Relaxed structures from a DFT study of these cases:
- bis(tert-butylimido)bis(dimethylamido)molybdenum adsorbed on a full inhibitor layer of acetic acid (bound by AcOH → C2H3O* + O* + ½ H2; 3.9 per nm²) on bare Mo(110)
- the reaction Mo(NtBu)2(NMe2)2 → Mo(NtBu)(NMe2)2* + NtBu* (Mo(NtBu)2(NMe2)2 = bis(tert-butylimido)bis(dimethylamido)molybdenum) at a full inhibitor layer of acetic acid (bound by AcOH → C2H3O* + O* + ½ H2; 3.9 per nm²) on bare Mo(110)
- the reaction Mo(NtBu)2(NMe2)2 → Mo(NtBu)2(NMe2)* + NMe2* (Mo(NtBu)2(NMe2)2 = bis(tert-butylimido)bis(dimethylamido)molybdenum) at a full inhibitor layer of acetic acid (bound by AcOH → C2H3O* + O* + ½ H2; 3.9 per nm²) on bare Mo(110)
- the reaction [O]* + Mo(NtBu)2(NMe2)2 → NMe2* + [O]Mo(NtBu)2(NMe2) (Mo(NtBu)2(NMe2)2 = bis(tert-butylimido)bis(dimethylamido)molybdenum) at a full inhibitor layer of acetic acid (bound by AcOH → C2H3O* + O* + ½ H2; 3.9 per nm²) on bare Mo(110)
- bis(tert-butylimido)bis(dimethylamido)molybdenum adsorbed on a full inhibitor layer of acetic acid (bound by AcOH → C2H3O* + O* + ½ H2; 3.9 per nm²), less one molecule per cell, on bare Mo(110)
- the reaction Mo(NtBu)2(NMe2)2 → Mo(NtBu)(NMe2)2* + NtBu* (Mo(NtBu)2(NMe2)2 = bis(tert-butylimido)bis(dimethylamido)molybdenum) at a full inhibitor layer of acetic acid (bound by AcOH → C2H3O* + O* + ½ H2; 3.9 per nm²), less one molecule per cell, on bare Mo(110)

They can include metastable forms and reference structures, such as a clean host or a free molecule. Learned potentials proposed many of the starting structures, and made any amorphous part.

A slab (C22H45Mo89N4O10), relaxed in r2SCAN+rVV10 with the first 44 atoms held:
170
Lattice="12.9631 0 0 -6.1003 11.8623 0 0 0 30" pbc="T T F"
Mo 6.482 0 6
Mo 9.15 0.539 6
Mo 11.819 1.078 6
Mo 1.525 1.618 6
Mo 4.194 2.157 6
Mo 6.863 2.696 6
Mo 9.532 3.235 6
Mo -0.762 3.774 6
Mo 1.906 4.314 6
Mo 4.575 4.853 6
Mo 7.244 5.392 6
Mo -3.05 5.931 6
Mo -0.381 6.47 6
Mo 2.288 7.01 6
Mo 4.957 7.549 6
Mo 7.625 8.088 6
Mo -2.669 8.627 6
Mo 0 9.166 6
Mo 2.669 9.706 6
Mo 5.338 10.245 6
Mo -4.957 10.784 6
Mo -2.288 11.323 6
Mo 0 0 8.223
Mo 2.669 0.539 8.223
Mo 5.338 1.078 8.223
Mo 8.007 1.618 8.223
Mo 10.676 2.157 8.223
Mo 0.381 2.696 8.223
Mo 3.05 3.235 8.223
Mo 5.719 3.774 8.223
Mo 8.388 4.314 8.223
Mo -1.906 4.853 8.223
Mo 0.763 5.392 8.223
Mo 3.431 5.931 8.223
Mo 6.1 6.47 8.223
Mo 8.769 7.01 8.223
Mo -1.525 7.549 8.223
Mo 1.144 8.088 8.223
Mo 3.813 8.627 8.223
Mo 6.482 9.166 8.223
Mo -3.813 9.706 8.223
Mo -1.144 10.245 8.223
Mo 1.525 10.784 8.223
Mo 4.194 11.323 8.223
Mo 1.915 4.316 10.447
Mo 2.308 7.036 10.429
Mo -0.007 9.142 10.354
Mo 2.641 9.718 10.41
Mo 5.309 10.253 10.414
Mo 0.379 11.845 10.423
Mo 9.155 0.559 10.484
Mo 11.837 1.053 10.461
Mo 1.528 1.602 10.476
Mo 4.179 2.152 10.457
Mo 6.871 2.725 10.471
Mo 9.538 3.244 10.482
Mo -0.733 3.756 10.463
Mo 4.6 4.885 10.461
Mo 7.242 5.419 10.544
Mo 9.894 5.912 10.463
Mo -0.386 6.468 10.46
Mo 4.95 7.582 10.492
Mo 7.583 8.101 10.514
Mo -2.653 8.622 10.471
Mo -4.948 10.763 10.463
Mo -2.292 11.307 10.465
Mo 1.431 10.716 12.535
Mo 12.868 0.014 12.585
Mo 5.289 1.093 12.628
Mo 3.104 3.324 12.605
Mo 0.796 5.422 12.56
Mo 3.396 5.862 12.608
Mo -1.461 7.549 12.585
Mo 1.162 8.087 12.603
Mo 3.837 8.666 12.625
Mo -1.153 10.244 12.606
Mo 4.106 11.266 12.638
Mo 2.665 0.53 12.699
Mo 7.936 1.59 12.661
Mo 10.633 2.234 12.662
Mo 0.22 2.761 12.709
Mo 5.682 3.75 12.668
Mo -1.839 4.903 12.696
Mo 8.877 7.101 12.738
Mo 6.435 9.208 12.685
Mo -3.85 9.706 12.712
Mo 8.399 4.265 12.859
Mo 6.23 6.367 12.921
O 2.505 11.852 13.771
O 9.127 2.642 13.914
O -0.207 4.372 13.908
O 2.706 7.498 13.921
O 11.331 0.588 14.065
N 6.783 4.717 14.132
O 5.168 8.074 14.149
C -0.559 1.485 14.206
C 4.017 1.731 14.228
O 2.677 2.083 14.224
C -2.642 6.321 14.19
C 7.832 8.609 14.226
O 9.799 5.032 14.319
O 7.594 7.21 14.312
C -2.249 10.427 14.373
O -3.45 11.042 14.37
H 2.454 5.282 15.082
H 6.794 2.345 15.276
H -1.217 7.501 15.309
H 4.535 4.112 15.368
H 1.24 10.675 15.434
H 0.906 6.06 15.451
C -1.966 6.722 15.471
H 1.119 8.905 15.468
C 4.421 1.43 15.648
C -0.186 1.659 15.645
C 6.672 4.499 15.611
C 7.796 9.142 15.626
H 5.365 0.891 15.712
H 0.705 2.278 15.738
H -0.884 9.479 15.73
H -4.95 10.205 15.682
H 4.952 5.75 15.831
Mo 3.929 7.971 15.75
C -1.84 9.991 15.751
C 1.857 5.724 15.887
H -1.469 5.843 15.894
N 3.016 9.668 15.927
H 3.358 11.725 15.868
C 7.158 3.093 15.98
H 8.246 3.057 15.962
C 5.209 4.698 15.992
H 6.796 8.949 16.021
C 1.574 9.768 15.954
H 0.013 0.685 16.109
H 3.622 0.819 16.075
H 8.542 5.466 16.142
H -1.011 2.14 16.182
H 4.493 2.336 16.25
H -2.695 7.101 16.197
H -2.591 9.325 16.178
H 8.497 8.596 16.268
H 7.111 6.48 16.409
H 4.735 10.768 16.431
H -1.762 10.854 16.414
C 7.502 5.468 16.46
C 3.65 10.858 16.468
H 1.626 4.92 16.598
N 2.548 6.803 16.556
H 6.81 2.834 16.983
H 5.032 4.479 17.048
H 1.213 9.825 16.993
N 4.929 8.115 17.184
H 7.462 5.121 17.498
H 3.33 11.026 17.506
H 0.91 7.173 17.801
C 1.991 6.991 17.88
H 7.51 7.74 18.122
H 7.126 9.469 18.182
H 2.44 7.843 18.382
H 2.119 6.095 18.503
C 5.415 8.168 18.546
C 6.911 8.497 18.624
H 5.729 6.028 18.653
H 4.924 10.248 18.942
H 4.135 6.535 19.228
C 5.19 6.797 19.202
H 3.582 9.142 19.26
C 4.663 9.262 19.324
H 7.202 8.526 19.676
H 5.568 6.823 20.226
H 4.951 9.212 20.376

A slab (C22H45Mo89N4O10), relaxed in r2SCAN+rVV10 with the first 44 atoms held:
170
Lattice="12.9631 0 0 -6.1003 11.8623 0 0 0 30" pbc="T T F"
Mo 6.482 0 6
Mo 9.15 0.539 6
Mo 11.819 1.078 6
Mo 1.525 1.618 6
Mo 4.194 2.157 6
Mo 6.863 2.696 6
Mo 9.532 3.235 6
Mo -0.762 3.774 6
Mo 1.906 4.314 6
Mo 4.575 4.853 6
Mo 7.244 5.392 6
Mo -3.05 5.931 6
Mo -0.381 6.47 6
Mo 2.288 7.01 6
Mo 4.957 7.549 6
Mo 7.625 8.088 6
Mo -2.669 8.627 6
Mo 0 9.166 6
Mo 2.669 9.706 6
Mo 5.338 10.245 6
Mo -4.957 10.784 6
Mo -2.288 11.323 6
Mo 0 0 8.223
Mo 2.669 0.539 8.223
Mo 5.338 1.078 8.223
Mo 8.007 1.618 8.223
Mo 10.676 2.157 8.223
Mo 0.381 2.696 8.223
Mo 3.05 3.235 8.223
Mo 5.719 3.774 8.223
Mo 8.388 4.314 8.223
Mo -1.906 4.853 8.223
Mo 0.763 5.392 8.223
Mo 3.431 5.931 8.223
Mo 6.1 6.47 8.223
Mo 8.769 7.01 8.223
Mo -1.525 7.549 8.223
Mo 1.144 8.088 8.223
Mo 3.813 8.627 8.223
Mo 6.482 9.166 8.223
Mo -3.813 9.706 8.223
Mo -1.144 10.245 8.223
Mo 1.525 10.784 8.223
Mo 4.194 11.323 8.223
Mo 4.179 2.143 10.449
Mo 4.588 4.853 10.424
Mo 2.313 7.006 10.421
Mo 4.966 7.572 10.444
Mo 0.005 9.137 10.368
Mo 5.328 10.268 10.428
Mo 0.387 11.836 10.421
Mo 9.149 0.561 10.474
Mo 11.833 1.069 10.453
Mo 1.529 1.622 10.471
Mo 6.865 2.711 10.462
Mo 9.53 3.25 10.471
Mo -0.744 3.777 10.467
Mo 1.913 4.32 10.467
Mo 7.241 5.402 10.515
Mo 9.895 5.925 10.48
Mo -0.383 6.476 10.472
Mo 7.614 8.105 10.49
Mo -2.663 8.624 10.506
Mo 2.674 9.721 10.457
Mo -4.936 10.782 10.47
Mo -2.291 11.305 10.467
Mo 3.784 8.638 12.525
Mo -0.031 0.086 12.556
Mo 5.297 1.08 12.634
Mo 10.626 2.232 12.614
Mo 3.089 3.339 12.596
Mo 5.666 3.699 12.635
Mo 0.811 5.449 12.586
Mo 3.455 5.942 12.638
Mo -1.428 7.589 12.627
Mo -1.146 10.239 12.626
Mo 1.455 10.73 12.56
Mo 2.691 0.563 12.713
Mo 7.982 1.553 12.655
Mo 0.155 2.78 12.733
Mo -1.857 4.978 12.721
Mo 6.151 6.341 12.668
Mo 1.186 8.103 12.654
Mo 6.395 9.217 12.656
Mo -3.922 9.743 12.743
Mo 4.246 11.294 12.736
Mo 8.374 4.25 12.798
Mo 8.952 6.998 12.757
O 2.555 11.833 13.797
O 9.137 2.675 13.9
O -0.209 4.407 13.921
N 6.715 4.8 14.011
O 2.86 7.506 14.017
O 7.089 7.646 14.013
O 4.652 9.6 14.091
O 11.602 0.367 14.245
O 2.749 2.113 14.242
O 9.603 5.367 14.226
C 7.933 8.742 14.246
C -0.596 1.505 14.251
C 4.082 1.744 14.252
C -2.46 6.46 14.255
C -2.268 10.418 14.376
O -3.443 11.083 14.388
H 4.451 4.156 15.214
H 6.809 2.547 15.36
C 6.552 4.706 15.498
H 2.316 5.953 15.487
C -0.101 1.809 15.637
H 0.626 2.62 15.643
H 4.722 5.849 15.625
C -1.94 6.634 15.648
H -1.079 7.3 15.649
H 7.451 0.142 15.708
H 5.438 0.93 15.738
C 4.486 1.451 15.673
Mo 3.33 8.794 15.673
C 7.805 9.139 15.685
H -0.965 9.325 15.676
C -1.875 9.916 15.735
H 0.722 10.354 15.707
C 5.06 4.827 15.822
H 8.224 3.407 15.948
H -4.765 10.137 15.854
H 9.69 0.567 16.022
C 7.135 3.377 15.987
H -1.627 5.657 16.031
H 8.306 5.899 15.961
H 0.647 6.055 16.038
H 6.745 9.113 15.953
H 3.698 0.828 16.106
H 0.358 0.913 16.068
H 6.765 6.772 16.121
H -2.668 9.302 16.165
C 1.378 11.045 16.231
H -0.955 2.099 16.261
H 4.542 2.365 16.267
C 7.265 5.819 16.264
C 1.678 6.325 16.285
H -2.701 7.044 16.32
H 8.327 8.434 16.342
N 2.737 10.547 16.265
H -1.707 10.755 16.415
N 1.823 7.764 16.479
C 3.64 11.588 16.724
H 4.665 11.229 16.757
H 4.878 4.606 16.876
N 4.545 8.561 16.907
H 6.822 3.189 17.018
H 1.944 5.789 17.209
H 7.242 5.571 17.33
H 1.004 11.205 17.254
H -0.003 7.886 17.515
H 9.433 0.088 17.714
C 1.055 8.147 17.65
H 1.124 9.212 17.846
H 6.974 7.868 18.062
H 5.082 6.23 18.171
C 4.872 8.378 18.316
H 6.667 9.603 18.251
H 1.395 7.608 18.548
H 3.441 6.764 18.555
C 6.364 8.607 18.576
C 4.499 6.954 18.735
H 3.019 9.34 18.947
H 4.434 10.401 18.985
C 4.084 9.387 19.165
H 6.552 8.523 19.648
H 4.706 6.816 19.799
H 4.236 9.156 20.222

A slab (C10H15Mo88O10), relaxed in r2SCAN+rVV10 with the first 44 atoms held:
123
Lattice="12.9631 0 0 -6.1003 11.8623 0 0 0 25" pbc="T T F"
Mo 6.482 0 6
Mo 9.15 0.539 6
Mo 11.819 1.078 6
Mo 1.525 1.618 6
Mo 4.194 2.157 6
Mo 6.863 2.696 6
Mo 9.532 3.235 6
Mo -0.762 3.774 6
Mo 1.906 4.314 6
Mo 4.575 4.853 6
Mo 7.244 5.392 6
Mo -3.05 5.931 6
Mo -0.381 6.47 6
Mo 2.288 7.01 6
Mo 4.957 7.549 6
Mo 7.625 8.088 6
Mo -2.669 8.627 6
Mo 0 9.166 6
Mo 2.669 9.706 6
Mo 5.338 10.245 6
Mo -4.957 10.784 6
Mo -2.288 11.323 6
Mo 0 0 8.223
Mo 2.669 0.539 8.223
Mo 5.338 1.078 8.223
Mo 8.007 1.618 8.223
Mo 10.676 2.157 8.223
Mo 0.381 2.696 8.223
Mo 3.05 3.235 8.223
Mo 5.719 3.774 8.223
Mo 8.388 4.314 8.223
Mo -1.906 4.853 8.223
Mo 0.763 5.392 8.223
Mo 3.431 5.931 8.223
Mo 6.1 6.47 8.223
Mo 8.769 7.01 8.223
Mo -1.525 7.549 8.223
Mo 1.144 8.088 8.223
Mo 3.813 8.627 8.223
Mo 6.482 9.166 8.223
Mo -3.813 9.706 8.223
Mo -1.144 10.245 8.223
Mo 1.525 10.784 8.223
Mo 4.194 11.323 8.223
Mo 1.902 4.334 10.447
Mo 4.589 4.823 10.413
Mo 2.306 7.005 10.405
Mo 7.625 8.107 10.449
Mo 0.007 9.151 10.355
Mo 0.384 11.826 10.42
Mo 9.155 0.559 10.479
Mo 11.837 1.082 10.476
Mo 1.535 1.627 10.467
Mo 4.183 2.153 10.469
Mo 6.856 2.702 10.46
Mo 9.52 3.252 10.513
Mo -0.745 3.772 10.482
Mo 7.25 5.416 10.478
Mo 9.895 5.923 10.458
Mo -0.395 6.479 10.471
Mo 4.967 7.555 10.485
Mo -2.663 8.632 10.494
Mo 2.681 9.706 10.471
Mo 5.335 10.263 10.461
Mo -4.928 10.785 10.477
Mo -2.299 11.332 10.482
Mo 0.017 0.126 12.58
Mo 5.379 1.058 12.646
Mo 3.075 3.291 12.607
Mo 5.737 3.78 12.628
Mo 0.825 5.46 12.573
Mo 3.48 5.916 12.639
Mo 6.072 6.397 12.57
Mo -1.486 7.612 12.6
Mo 1.119 8.114 12.622
Mo 3.763 8.602 12.591
Mo -1.134 10.252 12.645
Mo 1.444 10.714 12.558
Mo 7.966 1.546 12.683
Mo 10.681 2.174 12.701
Mo 0.251 2.829 12.732
Mo 8.445 4.2 12.69
Mo -1.812 4.939 12.71
Mo 8.883 7.014 12.748
Mo 6.489 9.209 12.674
Mo -3.953 9.759 12.74
Mo 4.201 11.274 12.737
Mo 2.662 0.609 12.758
O 2.548 7.268 13.797
O 2.538 11.805 13.815
O 9.102 2.69 13.9
O -0.203 4.428 13.931
O 4.877 9.698 13.853
C 4.605 2.399 14.115
O 7.038 7.571 14.052
O 11.494 0.576 14.158
C -0.513 1.569 14.249
O 9.522 5.441 14.185
C -2.455 6.444 14.201
O 3.248 2.077 14.293
C 8.064 8.512 14.259
C -2.059 11.055 14.322
O -3.433 11.084 14.361
H 5.991 3.857 14.976
C 5.206 3.131 15.286
C -1.936 6.722 15.579
H -1.338 7.636 15.586
H -0.394 11.481 15.634
C -0.052 1.788 15.657
H 0.772 2.5 15.689
C 8.248 8.731 15.731
C -1.478 11.378 15.67
H 4.44 3.691 15.831
H -1.296 5.892 15.894
H -3.777 9.238 15.943
H 5.722 2.44 15.961
H 4.17 0.428 16.074
H 0.281 0.839 16.091
H 7.43 9.352 16.11
H -0.881 2.176 16.258
H -2.755 6.825 16.294
H 8.213 7.775 16.26
H -1.725 10.561 16.359

A slab (C22H45Mo89N4O10, net moment 0.9 μB), relaxed in r2SCAN+rVV10 with the first 44 atoms held:
170
Lattice="12.9631 0 0 -6.1003 11.8623 0 0 0 30" pbc="T T F"
Mo 6.482 0 6
Mo 9.15 0.539 6
Mo 11.819 1.078 6
Mo 1.525 1.618 6
Mo 4.194 2.157 6
Mo 6.863 2.696 6
Mo 9.532 3.235 6
Mo -0.762 3.774 6
Mo 1.906 4.314 6
Mo 4.575 4.853 6
Mo 7.244 5.392 6
Mo -3.05 5.931 6
Mo -0.381 6.47 6
Mo 2.288 7.01 6
Mo 4.957 7.549 6
Mo 7.625 8.088 6
Mo -2.669 8.627 6
Mo 0 9.166 6
Mo 2.669 9.706 6
Mo 5.338 10.245 6
Mo -4.957 10.784 6
Mo -2.288 11.323 6
Mo 0 0 8.223
Mo 2.669 0.539 8.223
Mo 5.338 1.078 8.223
Mo 8.007 1.618 8.223
Mo 10.676 2.157 8.223
Mo 0.381 2.696 8.223
Mo 3.05 3.235 8.223
Mo 5.719 3.774 8.223
Mo 8.388 4.314 8.223
Mo -1.906 4.853 8.223
Mo 0.763 5.392 8.223
Mo 3.431 5.931 8.223
Mo 6.1 6.47 8.223
Mo 8.769 7.01 8.223
Mo -1.525 7.549 8.223
Mo 1.144 8.088 8.223
Mo 3.813 8.627 8.223
Mo 6.482 9.166 8.223
Mo -3.813 9.706 8.223
Mo -1.144 10.245 8.223
Mo 1.525 10.784 8.223
Mo 4.194 11.323 8.223
Mo 4.18 2.142 10.449
Mo 4.587 4.852 10.423
Mo 2.311 7.006 10.423
Mo 4.967 7.57 10.446
Mo 0.007 9.138 10.368
Mo 5.33 10.269 10.438
Mo 0.388 11.836 10.423
Mo 9.152 0.563 10.472
Mo 11.834 1.07 10.454
Mo 1.528 1.622 10.472
Mo 6.864 2.711 10.459
Mo 9.53 3.251 10.47
Mo -0.744 3.779 10.47
Mo 1.913 4.322 10.467
Mo 7.241 5.404 10.516
Mo 9.894 5.921 10.482
Mo -0.384 6.479 10.471
Mo 7.615 8.103 10.478
Mo -2.665 8.625 10.51
Mo 2.677 9.722 10.461
Mo -4.934 10.78 10.47
Mo -2.291 11.307 10.468
Mo 3.798 8.634 12.523
Mo -0.021 0.086 12.553
Mo 5.299 1.08 12.636
Mo 10.625 2.232 12.61
Mo 3.085 3.336 12.595
Mo 5.666 3.698 12.632
Mo 0.805 5.449 12.581
Mo 3.463 5.937 12.643
Mo -1.434 7.592 12.622
Mo -1.147 10.239 12.624
Mo 1.458 10.728 12.565
Mo 2.689 0.571 12.715
Mo 7.986 1.558 12.652
Mo 0.157 2.789 12.731
Mo -1.862 4.983 12.717
Mo 6.136 6.339 12.673
Mo 1.18 8.112 12.658
Mo 6.437 9.183 12.669
Mo 4.237 11.298 12.745
Mo 8.367 4.252 12.792
Mo 8.915 7.049 12.778
Mo -3.921 9.767 12.756
O 2.539 11.84 13.801
O 9.137 2.685 13.895
O -0.222 4.412 13.916
N 6.711 4.797 14.009
O 2.837 7.484 13.979
O 7.103 7.635 14.04
O 4.741 9.635 14.008
O 11.625 0.364 14.23
C -0.581 1.506 14.245
O 9.585 5.403 14.196
C -2.457 6.478 14.243
C 4.095 1.738 14.256
O 2.766 2.114 14.251
C 7.947 8.739 14.278
C -2.259 10.424 14.378
O -3.433 11.09 14.4
H 4.447 4.133 15.22
H 6.821 2.536 15.348
H 2.093 5.935 15.422
C 6.547 4.694 15.498
C -0.083 1.801 15.632
H 0.628 2.625 15.644
H 4.711 5.83 15.628
C -1.933 6.626 15.638
H -1.044 7.257 15.643
H -0.942 9.317 15.648
H 5.46 0.907 15.724
C 4.509 1.435 15.671
C 7.821 9.128 15.719
C -1.852 9.906 15.725
C 5.055 4.81 15.822
Mo 3.263 8.656 15.755
H 7.495 0.112 15.86
H 9.778 0.472 15.93
H 8.226 3.403 15.946
H -4.747 10.125 15.891
C 7.138 3.366 15.979
H -1.659 5.635 16.014
H 8.296 5.895 15.968
H 6.759 9.105 15.981
H 0.699 10.362 16.031
H 3.721 0.815 16.107
H 0.395 0.909 16.051
H 6.747 6.755 16.142
H -2.641 9.286 16.154
H -0.939 2.066 16.264
H 4.575 2.345 16.269
C 7.256 5.805 16.271
H 0.594 5.906 16.348
C 1.626 6.271 16.349
H -2.678 7.059 16.313
N 2.776 10.477 16.27
H 8.335 8.419 16.377
H -1.68 10.736 16.416
C 1.454 11.036 16.423
N 1.665 7.724 16.484
H 4.786 11.069 16.478
C 3.781 11.47 16.596
H 4.878 4.594 16.878
H 6.823 3.17 17.007
N 4.427 8.276 17.003
H 2.149 5.784 17.186
H 7.236 5.545 17.334
H 1.23 11.265 17.479
H -0.124 7.821 17.587
H 3.647 11.825 17.629
C 0.936 8.093 17.683
H 0.998 9.158 17.881
H 6.914 7.789 18.087
H 6.523 9.511 18.234
H 5.088 6.052 18.389
C 4.799 8.201 18.408
H 1.318 7.555 18.565
C 6.286 8.512 18.602
H 3.448 6.555 18.825
C 4.506 6.792 18.936
H 4.251 10.239 18.915
H 2.923 9.084 19.075
C 3.993 9.226 19.217
H 6.521 8.475 19.668
H 4.769 6.729 19.994
H 4.224 9.113 20.278
